Relaxed structures from a DFT study of an adatom of Al on free-standing monolayer h-BN

They can include metastable forms and reference structures, such as a clean host or a free molecule. Learned potentials proposed many of the starting structures, and made any amorphous part.

A slab (AlB81N81, charge -1), relaxed in r2SCAN+rVV10:
163
Lattice="22.4948 0 0 -11.2474 19.4811 0 0 0 16" pbc="T T F"
B 9.996 -0.001 6.618
B 12.497 -0.001 6.608
B 14.999 -0.001 6.619
N 9.998 1.442 6.631
N 12.497 1.442 6.617
N 14.997 1.442 6.631
B 11.246 2.163 6.625
B 13.749 2.163 6.625
N 11.247 3.606 6.627
N 13.748 3.606 6.627
B 9.994 4.326 6.64
B 12.498 4.327 6.623
B 15.001 4.326 6.64
N 9.997 5.771 6.632
N 12.498 5.771 6.616
N 14.998 5.771 6.632
B 8.744 6.49 6.642
B 11.246 6.491 6.617
B 13.749 6.491 6.617
B 16.251 6.49 6.643
N -3.747 7.935 6.635
N -1.248 7.937 6.639
N 1.25 7.939 6.641
N 3.749 7.937 6.64
N 6.247 7.935 6.635
N 8.747 7.935 6.618
N 11.247 7.935 6.605
N 13.748 7.935 6.606
N 16.248 7.935 6.619
B -4.995 8.655 6.615
B -2.495 8.655 6.621
B 0.002 8.655 6.621
B 2.498 8.655 6.622
B 4.996 8.655 6.621
B 7.495 8.655 6.613
B 9.996 8.657 6.604
B 12.498 8.657 6.601
B 14.999 8.657 6.605
N -4.997 10.1 6.591
N -2.498 10.101 6.587
N 0.001 10.102 6.583
N 2.5 10.102 6.583
N 4.999 10.101 6.587
N 7.498 10.1 6.589
N 9.998 10.1 6.592
N 12.498 10.101 6.596
N 14.998 10.1 6.595
B -6.247 10.822 6.591
B -3.747 10.821 6.583
B -1.248 10.821 6.577
B 1.25 10.821 6.575
B 3.748 10.821 6.577
B 6.247 10.821 6.582
B 8.747 10.822 6.589
B 11.247 10.824 6.596
B 13.748 10.824 6.598
N -6.248 12.266 6.589
N -3.748 12.265 6.574
N -1.249 12.266 6.564
N 1.25 12.266 6.561
N 3.749 12.266 6.564
N 6.248 12.265 6.572
N 8.748 12.266 6.587
N 11.248 12.266 6.604
N 13.747 12.266 6.606
B -7.498 12.991 6.607
B -4.998 12.988 6.585
B -2.499 12.987 6.57
B 0.001 12.986 6.563
B 2.5 12.986 6.562
B 4.999 12.987 6.569
B 7.498 12.988 6.584
B 9.998 12.991 6.606
B 12.498 12.992 6.621
N -7.498 14.431 6.629
N -4.998 14.43 6.595
N -2.498 14.43 6.573
N 0.001 14.43 6.565
N 2.499 14.43 6.565
N 4.998 14.43 6.573
N 7.498 14.43 6.594
N 9.998 14.431 6.628
B -6.249 15.156 6.626
B -3.749 15.153 6.591
B -1.249 15.152 6.574
B 1.25 15.151 6.569
B 3.75 15.152 6.574
B 6.249 15.153 6.591
B 8.749 15.155 6.625
N -3.747 16.594 6.607
N -1.249 16.594 6.586
N 1.25 16.594 6.58
N 3.749 16.594 6.586
N 6.247 16.594 6.607
B -5 17.318 6.643
B -2.5 17.316 6.604
B 0 17.316 6.589
B 2.5 17.316 6.589
B 5 17.316 6.605
B 7.5 17.318 6.643
N -2.498 18.758 6.622
N 0.001 18.758 6.602
N 2.499 18.758 6.603
N 4.998 18.758 6.622
B 4.994 0.001 6.737
B 7.495 -0.001 6.656
B 17.5 -0.001 6.656
B 20 0 6.737
N 7.498 1.441 6.677
N 17.497 1.441 6.676
B 6.239 2.161 6.735
B 8.743 2.162 6.658
B 16.252 2.162 6.657
B 18.756 2.161 6.733
N 8.747 3.606 6.663
N 16.249 3.606 6.663
B 7.49 4.325 6.7
B 17.505 4.325 6.698
N -2.497 5.771 6.741
N 4.997 5.771 6.744
N 7.497 5.771 6.679
N 17.498 5.771 6.679
B -3.741 6.488 6.686
B -1.243 6.49 6.71
B 1.25 6.492 6.717
B 3.744 6.49 6.712
B 6.242 6.488 6.687
N 12.498 14.431 6.655
B -8.748 15.16 6.67
B 11.248 15.16 6.67
N -8.747 16.595 6.729
N -6.247 16.594 6.654
N 8.747 16.594 6.653
N 11.247 16.595 6.729
B -7.5 17.324 6.716
B 10 17.324 6.716
N -4.996 18.757 6.671
N 7.496 18.757 6.67
N 5 1.44 6.772
N 19.995 1.44 6.771
N 6.247 3.606 6.754
N 18.748 3.606 6.752
B -2.486 4.322 6.812
B 4.987 4.322 6.815
N 0.001 5.777 6.751
N 2.499 5.778 6.753
B -9.997 17.331 6.795
N -7.494 18.757 6.765
N 9.994 18.756 6.765
B -0.002 0.017 6.906
B 2.502 0.017 6.906
B -1.232 2.147 6.916
B 3.732 2.147 6.918
N -1.248 3.609 6.933
N 3.749 3.609 6.937
B 0.009 4.336 6.933
B 2.491 4.337 6.936
N -9.997 18.754 6.915
N -0.018 1.427 7.045
N 2.518 1.428 7.045
N 1.25 3.631 7.095
B 1.25 2.14 7.497
Al 1.251 3.214 9.439

A slab (AlB81N81, charge -1, net moment 2 μB), relaxed in r2SCAN+rVV10:
163
Lattice="22.4948 0 0 -11.2474 19.4811 0 0 0 16" pbc="T T F"
B 2.496 0.001 6.548
B 19.998 0.001 6.545
N 2.503 1.441 6.536
N 19.991 1.441 6.533
B 18.751 2.161 6.549
N -1.251 3.612 6.535
N 1.25 3.612 6.536
B -2.494 4.325 6.55
B 0 4.325 6.548
B -9.998 17.323 6.549
B 9.998 17.323 6.548
N -9.995 18.756 6.534
N 7.496 18.758 6.547
N 9.994 18.756 6.533
B 4.995 0 6.57
B 7.496 -0.001 6.599
B 9.997 -0.001 6.615
B 12.498 -0.001 6.614
B 14.998 -0.001 6.595
B 17.499 0 6.566
N 0 1.443 6.609
N 5 1.442 6.561
N 7.498 1.442 6.596
N 9.998 1.442 6.612
N 12.497 1.442 6.611
N 14.996 1.442 6.592
N 17.494 1.442 6.556
B -1.252 2.165 6.61
B 1.251 2.165 6.611
B 3.743 2.161 6.552
B 6.244 2.162 6.583
B 8.746 2.163 6.606
B 11.247 2.163 6.613
B 13.749 2.163 6.603
B 16.25 2.162 6.579
N 3.749 3.607 6.56
N 6.248 3.607 6.586
N 8.747 3.607 6.606
N 11.247 3.607 6.613
N 13.747 3.607 6.603
N 16.246 3.607 6.582
N 18.746 3.607 6.556
B 2.493 4.325 6.553
B 4.992 4.325 6.582
B 7.494 4.327 6.601
B 9.996 4.327 6.612
B 12.498 4.327 6.611
B 15 4.327 6.597
B 17.502 4.325 6.578
N -2.5 5.774 6.559
N 0 5.774 6.551
N 2.499 5.774 6.562
N 4.998 5.772 6.587
N 7.497 5.772 6.605
N 9.997 5.772 6.613
N 12.497 5.772 6.612
N 14.997 5.772 6.601
N 17.496 5.772 6.583
B -3.746 6.491 6.581
B -1.248 6.49 6.57
B 1.248 6.49 6.571
B 3.745 6.491 6.584
B 6.245 6.491 6.601
B 8.746 6.492 6.612
B 11.247 6.493 6.615
B 13.748 6.492 6.61
B 16.25 6.491 6.597
N -3.749 7.937 6.594
N -1.25 7.938 6.587
N 1.249 7.938 6.588
N 3.748 7.937 6.596
N 6.248 7.937 6.607
N 8.747 7.936 6.613
N 11.247 7.936 6.615
N 13.747 7.936 6.611
N 16.247 7.937 6.604
B -4.997 8.657 6.604
B -2.498 8.656 6.598
B 0 8.656 6.596
B 2.497 8.656 6.6
B 4.996 8.657 6.607
B 7.496 8.658 6.612
B 9.997 8.658 6.615
B 12.497 8.658 6.614
B 14.998 8.658 6.61
N -4.999 10.101 6.611
N -2.499 10.102 6.611
N 0 10.102 6.611
N 2.499 10.102 6.612
N 4.998 10.101 6.613
N 7.497 10.101 6.613
N 9.997 10.101 6.612
N 12.497 10.101 6.611
N 14.997 10.101 6.611
B -6.248 10.823 6.612
B -3.749 10.822 6.615
B -1.25 10.822 6.616
B 1.249 10.822 6.617
B 3.748 10.822 6.616
B 6.247 10.823 6.613
B 8.747 10.824 6.611
B 11.247 10.825 6.609
B 13.747 10.824 6.61
N -6.248 12.266 6.611
N -3.749 12.266 6.619
N -1.25 12.266 6.623
N 1.249 12.266 6.623
N 3.748 12.266 6.619
N 6.248 12.266 6.611
N 8.747 12.266 6.603
N 11.247 12.266 6.6
N 13.747 12.266 6.603
B -7.499 12.99 6.604
B -4.999 12.988 6.614
B -2.5 12.987 6.623
B 0 12.987 6.626
B 2.499 12.987 6.623
B 4.998 12.988 6.614
B 7.498 12.99 6.603
B 9.997 12.991 6.596
B 12.497 12.991 6.596
N -7.498 14.43 6.593
N -4.998 14.43 6.61
N -2.499 14.43 6.623
N 0 14.43 6.628
N 2.499 14.43 6.622
N 4.998 14.43 6.608
N 7.497 14.43 6.591
N 9.997 14.43 6.581
N 12.497 14.43 6.581
B -8.749 15.156 6.58
B -6.25 15.154 6.597
B -3.75 15.152 6.616
B -1.25 15.152 6.626
B 1.25 15.152 6.625
B 3.749 15.152 6.614
B 6.249 15.154 6.595
B 8.748 15.156 6.578
B 11.247 15.159 6.577
N -8.747 16.594 6.558
N -6.247 16.594 6.585
N -3.748 16.594 6.61
N -1.25 16.594 6.623
N 1.249 16.594 6.622
N 3.748 16.594 6.607
N 6.247 16.594 6.582
N 8.746 16.594 6.556
N 11.247 16.595 6.555
B -7.501 17.319 6.568
B -5.001 17.317 6.595
B -2.501 17.316 6.616
B 0 17.316 6.623
B 2.5 17.316 6.614
B 5 17.317 6.592
B 7.5 17.319 6.565
N -7.497 18.758 6.55
N -4.998 18.758 6.587
N -2.499 18.758 6.611
N 0 18.759 6.618
N 2.498 18.758 6.608
N 4.997 18.758 6.582
B -11.248 19.478 6.61
Al -0.001 1.443 9.467

A slab (AlB81N81, charge -1, net moment 2 μB), relaxed in HSE06:
163
Lattice="22.4557 0 0 -11.2278 19.4472 0 0 0 16" pbc="T T F"
B 4.987 0 6.601
B 7.483 -0.001 6.583
B 9.98 -0.001 6.577
B 12.476 -0.001 6.576
B 14.972 -0.001 6.58
B 17.469 0 6.598
B 19.963 0.001 6.648
N 4.992 1.439 6.601
N 7.486 1.439 6.585
N 9.981 1.44 6.579
N 12.475 1.44 6.578
N 14.97 1.439 6.582
N 17.463 1.439 6.598
B 3.736 2.157 6.63
B 6.234 2.159 6.596
B 8.731 2.159 6.584
B 11.228 2.16 6.58
B 13.725 2.159 6.582
B 16.222 2.159 6.593
B 18.719 2.157 6.627
N 3.743 3.601 6.627
N 6.238 3.601 6.597
N 8.733 3.601 6.585
N 11.228 3.601 6.581
N 13.723 3.601 6.583
N 16.218 3.601 6.594
N 18.713 3.601 6.624
B -2.488 4.318 6.627
B 0 4.319 6.648
B 2.488 4.318 6.629
B 4.984 4.318 6.61
B 7.482 4.319 6.591
B 9.979 4.32 6.584
B 12.477 4.32 6.583
B 14.974 4.319 6.589
B 17.472 4.318 6.607
N -2.495 5.765 6.597
N 0 5.765 6.603
N 2.495 5.765 6.599
N 4.99 5.762 6.596
N 7.485 5.762 6.589
N 9.98 5.762 6.584
N 12.476 5.762 6.584
N 14.971 5.762 6.587
N 17.466 5.762 6.594
B -3.739 6.48 6.593
B -1.246 6.48 6.597
B 1.246 6.48 6.598
B 3.739 6.48 6.595
B 6.234 6.48 6.59
B 8.731 6.481 6.587
B 11.228 6.482 6.585
B 13.725 6.481 6.586
B 16.222 6.48 6.589
N -3.742 7.924 6.582
N -1.247 7.925 6.582
N 1.247 7.925 6.582
N 3.742 7.924 6.583
N 6.237 7.923 6.584
N 8.732 7.923 6.584
N 11.228 7.923 6.584
N 13.723 7.923 6.584
N 16.219 7.923 6.583
B -4.988 8.642 6.582
B -2.493 8.642 6.58
B 0 8.642 6.58
B 2.494 8.642 6.581
B 4.988 8.642 6.583
B 7.484 8.643 6.584
B 9.98 8.644 6.585
B 12.476 8.644 6.585
B 14.972 8.643 6.583
N -4.99 10.084 6.578
N -2.495 10.085 6.574
N 0 10.085 6.573
N 2.495 10.085 6.574
N 4.99 10.084 6.578
N 7.485 10.084 6.582
N 9.98 10.084 6.585
N 12.476 10.084 6.585
N 14.971 10.084 6.581
B -6.237 10.805 6.58
B -3.742 10.804 6.576
B -1.247 10.804 6.573
B 1.247 10.804 6.573
B 3.742 10.804 6.576
B 6.237 10.805 6.58
B 8.732 10.806 6.584
B 11.228 10.806 6.587
B 13.724 10.806 6.584
N -6.237 12.245 6.579
N -3.742 12.245 6.573
N -1.247 12.245 6.57
N 1.247 12.245 6.57
N 3.742 12.245 6.573
N 6.237 12.245 6.578
N 8.732 12.245 6.585
N 11.228 12.245 6.589
N 13.723 12.245 6.585
B -7.485 12.967 6.584
B -4.99 12.966 6.577
B -2.495 12.965 6.572
B 0 12.965 6.571
B 2.495 12.965 6.572
B 4.99 12.966 6.576
B 7.485 12.967 6.583
B 9.98 12.969 6.591
B 12.475 12.969 6.591
N -7.484 14.405 6.585
N -4.989 14.405 6.576
N -2.494 14.405 6.571
N 0 14.405 6.569
N 2.494 14.405 6.57
N 4.989 14.405 6.575
N 7.484 14.405 6.583
N 9.98 14.406 6.596
N 12.476 14.406 6.597
B -8.733 15.13 6.596
B -6.238 15.128 6.583
B -3.743 15.126 6.575
B -1.248 15.126 6.571
B 1.248 15.126 6.571
B 3.743 15.126 6.573
B 6.238 15.128 6.581
B 8.733 15.13 6.595
B 11.228 15.133 6.61
N -8.73 16.565 6.601
N -6.235 16.565 6.585
N -3.741 16.565 6.576
N -1.247 16.566 6.572
N 1.247 16.565 6.571
N 3.741 16.565 6.573
N 6.236 16.565 6.582
N 8.731 16.565 6.599
N 11.228 16.566 6.627
B -9.98 17.294 6.63
B -7.487 17.289 6.601
B -4.991 17.287 6.583
B -2.496 17.286 6.575
B 0 17.286 6.572
B 2.496 17.286 6.573
B 4.991 17.287 6.58
B 7.487 17.289 6.598
B 9.98 17.294 6.629
N -7.482 18.725 6.606
N -4.988 18.726 6.585
N -2.494 18.726 6.576
N 0 18.726 6.574
N 2.494 18.726 6.574
N 4.988 18.726 6.582
N 7.482 18.725 6.603
B 2.493 0.001 6.65
N 2.501 1.438 6.661
N 19.955 1.438 6.659
N -1.248 3.608 6.659
N 1.248 3.608 6.66
N -9.975 18.723 6.661
N 9.975 18.723 6.66
N 0 1.44 6.786
B 1.252 2.163 6.781
B 21.204 2.163 6.78
B 11.228 19.442 6.781
Al -0.001 1.44 9.431

A slab (AlB81N81, charge -1), relaxed in HSE06:
163
Lattice="22.4557 0 0 -11.2278 19.4472 0 0 0 16" pbc="T T F"
B 12.475 0 6.541
N 0 10.086 6.545
N 2.495 10.086 6.545
B -1.246 10.803 6.542
B 1.248 10.803 6.533
B 3.742 10.803 6.542
N -3.742 12.245 6.55
N -1.247 12.246 6.523
N 1.248 12.246 6.513
N 3.742 12.246 6.523
B -2.495 12.965 6.533
B 0 12.965 6.513
B 2.495 12.965 6.513
B 4.99 12.965 6.534
N -2.494 14.406 6.53
N 0 14.406 6.507
N 2.495 14.406 6.507
N 4.99 14.406 6.53
B -1.248 15.127 6.519
B 1.248 15.126 6.507
B 3.743 15.127 6.519
N -1.247 16.567 6.524
N 1.248 16.567 6.511
N 3.742 16.567 6.524
B -2.496 17.288 6.549
B 0 17.287 6.522
B 2.496 17.287 6.522
B 4.992 17.288 6.549
N 0 18.727 6.534
N 2.495 18.727 6.534
B 7.481 0.001 6.603
B 9.978 0 6.556
B 14.972 0 6.556
B 17.47 0.001 6.603
N 7.484 1.44 6.625
N 9.98 1.44 6.573
N 12.475 1.441 6.557
N 14.971 1.44 6.573
N 17.467 1.44 6.625
B 8.727 2.16 6.606
B 11.226 2.16 6.572
B 13.725 2.16 6.572
B 16.223 2.16 6.606
N 8.731 3.601 6.621
N 11.227 3.601 6.586
N 13.724 3.601 6.586
N 16.22 3.601 6.621
B 9.976 4.32 6.605
B 12.475 4.32 6.59
B 14.975 4.32 6.605
N 7.483 5.762 6.649
N 9.979 5.762 6.61
N 12.475 5.762 6.598
N 14.972 5.762 6.61
N 17.468 5.762 6.649
B 8.728 6.48 6.622
B 11.226 6.481 6.603
B 13.725 6.481 6.603
B 16.223 6.48 6.622
N -3.741 7.923 6.612
N -1.247 7.925 6.609
N 1.248 7.927 6.609
N 3.742 7.925 6.609
N 6.236 7.923 6.612
N 8.732 7.923 6.607
N 11.227 7.923 6.602
N 13.723 7.923 6.602
N 16.219 7.923 6.607
B -4.986 8.641 6.599
B -2.491 8.641 6.594
B 0.002 8.641 6.588
B 2.494 8.641 6.588
B 4.986 8.641 6.594
B 7.481 8.641 6.599
B 9.978 8.643 6.601
B 12.475 8.643 6.602
B 14.973 8.643 6.601
N -4.989 10.084 6.579
N -2.494 10.085 6.56
N 4.99 10.085 6.56
N 7.484 10.084 6.579
N 9.98 10.084 6.596
N 12.475 10.084 6.603
N 14.971 10.084 6.596
B -6.236 10.805 6.586
B -3.741 10.804 6.562
B 6.236 10.804 6.563
B 8.731 10.805 6.586
B 11.227 10.806 6.604
B 13.723 10.806 6.603
N -6.237 12.245 6.584
N 6.237 12.245 6.55
N 8.732 12.245 6.584
N 11.228 12.246 6.612
N 13.723 12.246 6.612
B -7.485 12.969 6.607
B -4.99 12.967 6.568
B 7.485 12.967 6.569
B 9.98 12.969 6.607
B 12.475 12.97 6.627
N -7.485 14.407 6.624
N -4.989 14.406 6.572
N 7.485 14.406 6.572
N 9.98 14.407 6.624
B -6.238 15.13 6.608
B -3.743 15.128 6.554
B 6.238 15.128 6.554
B 8.734 15.13 6.608
N -6.236 16.567 6.628
N -3.741 16.566 6.563
N 6.237 16.566 6.563
N 8.732 16.567 6.628
B -4.992 17.289 6.605
B 7.487 17.289 6.605
N -4.988 18.726 6.626
N -2.494 18.727 6.563
N 4.99 18.727 6.562
N 7.483 18.726 6.626
B 4.985 0.002 6.698
B 19.966 0.002 6.699
N 4.99 1.439 6.73
N 19.96 1.439 6.731
B 6.228 2.158 6.688
B 18.723 2.158 6.688
N 6.235 3.601 6.711
N 18.716 3.601 6.71
B 7.476 4.318 6.66
B 17.474 4.318 6.66
N -2.493 5.762 6.709
N 0.001 5.769 6.729
N 2.494 5.769 6.73
N 4.988 5.762 6.709
B -3.735 6.478 6.657
B -1.241 6.479 6.682
B 1.248 6.481 6.692
B 3.736 6.479 6.683
B 6.23 6.478 6.657
N 12.475 14.407 6.656
B -8.733 15.134 6.665
B 11.228 15.134 6.665
N -8.732 16.567 6.715
N 11.227 16.567 6.715
B -7.487 17.295 6.693
B 9.982 17.295 6.693
N -7.482 18.726 6.736
N 9.977 18.726 6.736
B -2.481 4.315 6.776
B 4.977 4.315 6.777
B -9.98 17.302 6.778
B -0.003 0.019 6.881
B 2.498 0.019 6.881
B -1.229 2.145 6.883
B 3.724 2.145 6.883
N -1.247 3.604 6.901
N 3.742 3.604 6.901
B 0.011 4.327 6.907
B 2.484 4.327 6.907
N -9.98 18.724 6.89
N -0.018 1.427 7.02
N 2.514 1.427 7.019
N 1.248 3.628 7.075
B 1.248 2.14 7.481
Al 1.252 3.092 9.493

A slab (AlB81N81, charge -2, net moment 1 μB), relaxed in r2SCAN+rVV10:
163
Lattice="22.4948 0 0 -11.2474 19.4811 0 0 0 16" pbc="T T F"
B 1.25 15.146 6.549
N 1.25 16.589 6.547
N 7.498 1.436 6.644
N 9.998 1.436 6.592
N 12.497 1.437 6.576
N 14.997 1.436 6.593
N 17.497 1.436 6.645
B 8.744 2.157 6.625
B 11.246 2.158 6.589
B 13.748 2.158 6.589
B 16.251 2.157 6.626
N 8.747 3.601 6.638
N 11.247 3.601 6.601
N 13.748 3.601 6.601
N 16.248 3.601 6.639
B 9.995 4.321 6.621
B 12.497 4.322 6.603
B 15 4.321 6.622
N 9.997 5.765 6.625
N 12.497 5.765 6.61
N 14.998 5.765 6.626
B 8.744 6.485 6.642
B 11.246 6.486 6.616
B 13.749 6.486 6.617
B 16.251 6.485 6.644
N 8.747 7.93 6.63
N 11.247 7.93 6.616
N 13.748 7.93 6.616
N 16.248 7.93 6.631
B -4.995 8.65 6.633
B -2.496 8.65 6.646
B 4.996 8.65 6.645
B 7.495 8.65 6.632
B 9.996 8.651 6.62
B 12.497 8.652 6.615
B 14.999 8.651 6.62
N -4.998 10.095 6.613
N -2.499 10.096 6.612
N 0 10.097 6.611
N 2.5 10.097 6.611
N 4.999 10.096 6.611
N 7.498 10.095 6.612
N 9.997 10.095 6.614
N 12.497 10.095 6.616
N 14.997 10.095 6.615
B -6.247 10.817 6.611
B -3.747 10.816 6.605
B -1.248 10.816 6.6
B 1.25 10.816 6.598
B 3.748 10.816 6.599
B 6.247 10.816 6.604
B 8.747 10.817 6.611
B 11.247 10.818 6.618
B 13.748 10.818 6.618
N -6.248 12.26 6.608
N -3.748 12.26 6.589
N -1.249 12.261 6.576
N 1.25 12.261 6.571
N 3.749 12.261 6.575
N 6.248 12.26 6.588
N 8.748 12.26 6.607
N 11.247 12.26 6.625
N 13.747 12.26 6.625
B -7.498 12.984 6.623
B -4.998 12.982 6.598
B -2.499 12.981 6.577
B 0 12.981 6.566
B 2.5 12.981 6.566
B 4.999 12.982 6.576
B 7.498 12.982 6.597
B 9.998 12.984 6.623
B 12.497 12.985 6.637
N -7.498 14.425 6.637
N -4.998 14.424 6.598
N -2.499 14.424 6.568
N 0 14.425 6.553
N 2.499 14.425 6.552
N 4.998 14.424 6.567
N 7.498 14.424 6.598
N 9.998 14.425 6.637
B -6.249 15.149 6.626
B -3.749 15.147 6.584
B -1.25 15.146 6.558
B 3.75 15.146 6.558
B 6.249 15.147 6.584
B 8.749 15.149 6.626
N -6.247 16.588 6.644
N -3.748 16.588 6.589
N -1.249 16.589 6.557
N 3.749 16.589 6.557
N 6.248 16.588 6.589
N 8.747 16.588 6.644
B -5 17.312 6.625
B -2.5 17.311 6.576
B 0 17.311 6.553
B 2.5 17.311 6.553
B 5 17.311 6.576
B 7.5 17.312 6.625
N -4.996 18.752 6.645
N -2.498 18.753 6.586
N 0 18.753 6.56
N 2.5 18.753 6.56
N 4.998 18.753 6.587
N 7.496 18.752 6.646
B -3.752 19.475 6.624
B -1.251 19.475 6.579
B 1.25 19.475 6.564
B 3.751 19.475 6.579
B 6.252 19.475 6.625
N 5 1.435 6.743
N 19.995 1.435 6.744
B 6.241 2.156 6.705
B 18.754 2.156 6.706
N 6.247 3.6 6.725
N 18.748 3.6 6.728
B 7.491 4.32 6.679
B 17.504 4.32 6.681
N -2.497 5.766 6.744
N 4.997 5.766 6.741
N 7.497 5.765 6.672
N 17.498 5.765 6.674
B -3.742 6.483 6.692
B -1.244 6.485 6.731
B 1.25 6.488 6.748
B 3.744 6.485 6.729
B 6.242 6.483 6.69
N -3.747 7.93 6.654
N -1.249 7.933 6.668
N 1.25 7.935 6.676
N 3.749 7.933 6.667
N 6.247 7.93 6.653
B 0.002 8.651 6.654
B 2.498 8.651 6.653
N 12.497 14.425 6.663
B -8.748 15.153 6.673
B 11.248 15.153 6.673
N -8.747 16.589 6.719
N 11.247 16.589 6.719
B -7.499 17.317 6.702
B 9.999 17.317 6.702
N -7.495 18.751 6.742
N 9.995 18.751 6.742
B -6.252 19.476 6.712
B 8.752 19.476 6.713
B -2.488 4.317 6.793
B 4.988 4.317 6.791
N 0.001 5.773 6.777
N 2.499 5.773 6.776
B -9.997 17.323 6.776
B -0.002 0.009 6.87
B 2.502 0.009 6.87
B -1.235 2.144 6.881
B 3.734 2.144 6.88
N -1.25 3.602 6.898
N 3.75 3.602 6.896
B 0.006 4.33 6.934
B 2.494 4.329 6.933
N -9.997 18.75 6.879
N -0.016 1.424 6.994
N 2.516 1.424 6.994
N 1.25 3.624 7.079
B 1.25 2.135 7.41
Al 1.253 3.153 9.453

A slab (AlB81N81, charge -2, net moment 3 μB), relaxed in r2SCAN+rVV10:
163
Lattice="22.4948 0 0 -11.2474 19.4811 0 0 0 16" pbc="T T F"
B 0.009 0.005 6.443
B 2.503 0.003 6.421
B 5.003 0.003 6.436
B 7.504 0.003 6.44
B 10.005 0.003 6.44
B 12.506 0.003 6.438
B 15.007 0.003 6.433
B 17.507 0.003 6.42
B 20.002 0.005 6.444
N 0.008 1.449 6.404
N 2.506 1.447 6.424
N 5.006 1.447 6.435
N 7.505 1.447 6.439
N 10.005 1.447 6.439
N 12.505 1.447 6.437
N 15.004 1.447 6.432
N 17.504 1.447 6.422
N 20.002 1.449 6.404
B -1.242 2.166 6.419
B 1.254 2.166 6.421
B 3.752 2.166 6.435
B 6.253 2.167 6.439
B 8.754 2.168 6.439
B 11.256 2.168 6.438
B 13.757 2.167 6.436
B 16.258 2.167 6.432
B 18.756 2.166 6.42
N -1.242 3.612 6.422
N 1.257 3.612 6.427
N 3.756 3.612 6.436
N 6.256 3.612 6.439
N 8.755 3.612 6.439
N 11.255 3.612 6.437
N 13.755 3.612 6.436
N 16.254 3.612 6.432
N 18.753 3.612 6.424
B -2.491 4.33 6.431
B 0.006 4.33 6.432
B 2.504 4.331 6.436
B 5.004 4.332 6.439
B 7.504 4.333 6.439
B 10.005 4.333 6.438
B 12.506 4.333 6.437
B 15.006 4.332 6.436
B 17.506 4.331 6.433
N -2.492 5.777 6.435
N 0.007 5.777 6.437
N 2.506 5.777 6.439
N 5.006 5.776 6.44
N 7.505 5.776 6.439
N 10.005 5.776 6.437
N 12.505 5.776 6.436
N 15.004 5.776 6.436
N 17.504 5.777 6.436
B -3.74 6.496 6.438
B -1.242 6.496 6.439
B 1.256 6.496 6.44
B 3.755 6.497 6.441
B 6.255 6.498 6.44
B 8.755 6.498 6.438
B 11.255 6.498 6.437
B 13.755 6.498 6.437
B 16.255 6.497 6.437
N -3.741 7.941 6.439
N -1.242 7.941 6.441
N 1.257 7.941 6.442
N 3.756 7.941 6.441
N 6.256 7.941 6.439
N 8.755 7.941 6.437
N 11.255 7.941 6.436
N 13.755 7.941 6.437
N 16.254 7.941 6.438
B -4.991 8.662 6.44
B -2.492 8.662 6.441
B 0.007 8.662 6.442
B 2.506 8.662 6.442
B 5.006 8.663 6.441
B 7.505 8.664 6.439
B 10.005 8.664 6.437
B 12.505 8.664 6.437
B 15.005 8.663 6.438
N -4.991 10.106 6.44
N -2.492 10.106 6.442
N 0.007 10.106 6.442
N 2.506 10.106 6.442
N 5.006 10.106 6.44
N 7.505 10.106 6.437
N 10.005 10.106 6.436
N 12.505 10.106 6.436
N 15.004 10.106 6.438
B -6.241 10.828 6.439
B -3.742 10.827 6.441
B -1.242 10.827 6.442
B 1.257 10.827 6.443
B 3.756 10.828 6.441
B 6.256 10.829 6.439
B 8.755 10.83 6.436
B 11.255 10.83 6.435
B 13.754 10.829 6.437
N -6.241 12.27 6.439
N -3.741 12.27 6.441
N -1.242 12.27 6.442
N 1.257 12.27 6.442
N 3.756 12.27 6.44
N 6.255 12.27 6.436
N 8.755 12.271 6.432
N 11.255 12.271 6.432
N 13.755 12.27 6.435
B -7.492 12.993 6.437
B -4.992 12.992 6.441
B -2.492 12.992 6.442
B 0.008 12.992 6.442
B 2.507 12.992 6.442
B 5.007 12.993 6.438
B 7.506 12.995 6.433
B 10.005 12.996 6.432
B 12.504 12.995 6.433
N -7.49 14.435 6.435
N -4.991 14.434 6.44
N -2.492 14.434 6.442
N 0.007 14.434 6.442
N 2.506 14.434 6.44
N 5.006 14.435 6.435
N 7.505 14.435 6.425
N 10.005 14.435 6.422
N 12.505 14.435 6.424
B -8.742 15.159 6.43
B -6.243 15.157 6.438
B -3.743 15.156 6.442
B -1.242 15.156 6.442
B 1.258 15.156 6.441
B 3.758 15.157 6.438
B 6.258 15.159 6.431
B 8.756 15.16 6.42
B 11.254 15.16 6.42
N -8.74 16.599 6.421
N -6.241 16.599 6.436
N -3.742 16.599 6.441
N -1.242 16.599 6.441
N 1.257 16.599 6.44
N 3.756 16.599 6.435
N 6.256 16.599 6.421
N 8.754 16.598 6.405
N 11.256 16.598 6.404
B -9.993 17.322 6.419
B -7.494 17.321 6.431
B -4.993 17.32 6.439
B -2.493 17.32 6.441
B 0.008 17.32 6.441
B 2.509 17.32 6.438
B 5.009 17.321 6.431
B 7.508 17.322 6.419
B 10.005 17.319 6.444
N -9.989 18.763 6.404
N -7.491 18.763 6.426
N -4.991 18.763 6.438
N -2.492 18.763 6.44
N 0.007 18.763 6.44
N 2.507 18.763 6.436
N 5.006 18.763 6.425
N 7.504 18.763 6.405
N 10.005 18.764 6.447
Al 10.042 18.783 9.596
